Relaxed point defects in KSb4F13 (I-4)

Each is one defect in a periodic cell, named by the atoms that it adds and removes. Nearby atoms may have rearranged, and its site needn't be the most stable one. Unless it was free, the lattice is the bulk crystal's, which may come from another functional.

Te in place of one Sb atom (F39K3Sb11Te, charge +1), loosely relaxed in r2SCAN:
54
Lattice="0 9.552 0 -9.552 0 0 -4.776 4.776 9.5551" pbc="T T T"
K -9.519 9.512 0.043
F -3.49 0.786 0.62
F -6.063 8.754 0.616
F -4.073 3.344 1.013
F -5.496 6.184 0.988
F -2.545 5.642 1.432
F -7.013 3.797 1.465
F -9.515 4.556 1.713
F -8.725 7.33 1.732
F -10.321 2.18 1.766
F -1.444 8.846 2.2
F -8.081 10.47 2.244
F -5.504 1.288 2.562
F -3.996 8.26 2.569
Te -9.265 2.951 3.113
K -4.73 4.822 3.165
Sb -9.857 6.795 3.222
Sb -6.674 9.403 3.249
Sb -2.914 9.763 3.212
F -10.787 3.878 3.739
F -8.37 5.586 3.803
F -8.898 8.175 4.229
F -10.011 11.098 4.175
F -11.769 8.657 4.665
F -4.788 9.544 4.705
F -7.267 10.577 4.686
F -3.812 2.546 4.944
F -5.75 6.984 4.93
F -6.181 4.107 5.294
F -3.382 5.469 5.407
F -8.739 3.531 5.554
F -10.397 6.056 5.752
Sb -7.608 5.002 6.33
Sb -4.575 7.579 6.375
K -9.607 9.576 6.369
Sb -4.978 11.498 6.388
Sb -11.498 4.564 6.46
F -6.056 8.748 6.991
F -3.503 10.334 7.009
F -5.51 6.173 7.413
F -4.059 12.906 7.433
F -7.031 13.328 7.733
F -9.584 4.741 7.926
F -12.133 5.712 7.893
F -8.608 7.327 8.091
F -10.523 11.757 8.075
F -10.959 8.844 8.537
F -8.139 10.242 8.48
F -13.512 8.253 8.924
F -5.56 10.75 8.968
Sb -9.761 6.692 9.532
Sb -6.768 9.276 9.498
Sb -9.362 12.398 9.509
Sb -12.379 9.75 9.553

Te in place of one Sb atom (F39K3Sb11Te, charge -1), loosely relaxed in r2SCAN:
54
Lattice="0 9.552 0 -9.552 0 0 -4.776 4.776 9.5551" pbc="T T T"
Sb -4.615 7.701 0.125
F -3.885 0.687 0.539
F -6.184 8.757 0.655
F -4.138 3.282 0.978
F -5.482 6.228 1.129
F -1.56 1.177 1.397
F -6.93 3.899 1.39
F -2.584 5.53 1.456
F -9.249 5.036 1.713
F -8.473 7.494 1.875
F -1.501 8.377 1.994
F -8.137 10.35 2.245
F -4.066 8.27 2.337
F -5.644 1.394 2.666
Te -9.274 2.926 2.843
Sb -2.618 9.791 2.838
K -4.806 4.665 3.202
Sb -9.641 6.764 3.275
Sb -6.693 9.408 3.31
F -10.675 4.042 3.721
F -10.236 11.064 3.898
F -8.089 5.748 4.001
F -8.808 8.254 4.318
F -11.537 8.734 4.452
F -7.341 10.514 4.778
F -3.898 2.525 4.873
F -5.652 6.931 4.901
F -4.903 9.497 4.885
F -3.28 5.472 5.269
F -6.186 4.053 5.435
F -10.336 6.098 5.769
F -8.754 3.544 6.009
Sb -4.5 7.618 6.308
K -9.677 9.899 6.267
Sb -5.001 11.422 6.333
Sb -11.418 4.573 6.384
Sb -7.564 5.032 6.454
F -13.031 10.32 6.966
F -6.021 8.655 7.062
F -5.358 6.18 7.381
F -4.049 12.822 7.379
F -12.217 5.717 7.761
F -9.804 4.89 7.96
F -6.961 13.496 7.965
F -8.734 7.331 8.077
F -10.574 11.789 8.218
F -10.971 8.963 8.47
F -8.106 10.101 8.477
F -13.487 8.37 8.969
F -5.586 10.695 8.972
Sb -9.992 6.766 9.454
Sb -6.745 9.189 9.538
Sb -12.374 9.894 9.554
K -14.164 14.188 9.553

Te in place of one Sb atom (F39K3Sb11Te, charge -2, atomic moments summing to 0.6 μB), loosely relaxed in r2SCAN:
54
Lattice="0 9.552 0 -9.552 0 0 -4.776 4.776 9.5551" pbc="T T T"
Sb -4.524 7.669 0.098
F -3.672 0.737 0.542
F -6.11 8.758 0.653
F -4.113 3.261 0.98
F -5.488 6.172 1.014
F -1.229 1.382 1.334
F -6.811 3.922 1.296
F -2.683 5.569 1.418
F -9.13 5.102 1.983
F -8.398 7.478 1.999
F -1.476 8.509 2.07
F -8.109 10.184 2.057
Te -10.063 3.07 2.173
F -4.156 8.055 2.328
F -5.624 1.319 2.47
Sb -2.782 9.626 3.08
K -4.765 4.766 3.184
Sb -6.73 9.386 3.168
Sb -9.621 6.743 3.387
F -10.81 10.507 4.088
F -10.94 4.487 4.168
F -8.075 5.789 4.199
F -2.488 8.241 4.443
F -8.816 8.299 4.404
F -7.305 10.621 4.579
F -3.891 2.586 4.806
F -4.732 9.665 4.821
F -5.556 6.97 4.944
F -6.171 4.083 5.424
F -3.417 5.514 5.398
F -8.705 3.523 5.932
F -10.347 6.217 5.906
Sb -11.405 4.578 6.242
K -9.462 10.149 6.248
Sb -4.968 11.357 6.238
Sb -4.389 7.544 6.395
Sb -7.557 5 6.504
F -12.967 10.326 6.931
F -5.919 8.702 6.952
F -4.04 12.772 7.309
F -5.345 6.185 7.481
F -12.136 5.703 7.777
F -6.903 13.39 7.95
F -9.585 4.867 8.007
F -8.703 7.354 8.056
F -10.553 11.836 8.202
F -10.921 9.034 8.342
F -8.178 10.479 8.502
F -13.409 8.362 8.948
F -5.534 10.622 9.121
Sb -9.896 6.654 9.435
Sb -6.886 9.205 9.48
Sb -12.269 9.904 9.478
K -14.149 13.962 9.513

Te in place of one Sb atom (F39K3Sb11Te, atomic moments summing to 0.7 μB), loosely relaxed in r2SCAN:
54
Lattice="0 9.552 0 -9.552 0 0 -4.776 4.776 9.5551" pbc="T T T"
Sb -1.871 4.624 0.046
Sb -7.621 5.041 0.018
Sb -4.552 7.654 0.048
K -9.504 9.51 0.028
F -3.478 0.841 0.521
F -6.066 8.801 0.61
F -4.059 3.368 1.028
F -5.48 6.236 1.064
F -9.537 4.972 1.445
F -6.978 3.905 1.462
F -2.556 5.762 1.479
F -8.561 7.435 1.755
F -10.291 2.109 1.859
F -1.444 8.795 2.145
F -8.115 10.353 2.25
F -4.105 8.275 2.427
F -5.587 1.3 2.566
Sb -9.712 6.682 3.145
K -4.736 4.83 3.193
Sb -2.824 9.727 3.218
Te -9.163 2.586 3.326
Sb -6.599 9.314 3.251
F -10.618 3.784 3.77
F -8.194 5.581 3.774
F -8.864 8.095 4.254
F -10.701 10.573 4.278
F -2.473 8.342 4.544
F -4.92 9.512 4.721
F -7.331 10.487 4.663
F -3.898 2.559 4.887
F -5.709 6.964 4.943
F -6.169 4.139 5.337
F -3.343 5.443 5.412
F -8.674 3.508 5.675
F -10.356 6.011 5.714
Sb -7.598 5.047 6.37
Sb -4.555 7.605 6.391
K -9.513 9.505 6.42
Sb -5.041 11.522 6.356
Sb -11.449 4.539 6.457
F -3.571 10.327 6.913
F -6.058 8.736 7.009
F -5.486 6.189 7.43
F -4.07 12.887 7.407
F -6.98 13.433 7.804
F -9.584 4.808 7.882
F -12.119 5.693 7.878
F -8.648 7.388 8.057
F -10.493 11.791 8.149
F -10.986 8.854 8.533
F -8.112 10.261 8.567
F -13.53 8.318 8.929
F -5.611 10.915 8.857
Sb -9.766 6.754 9.526
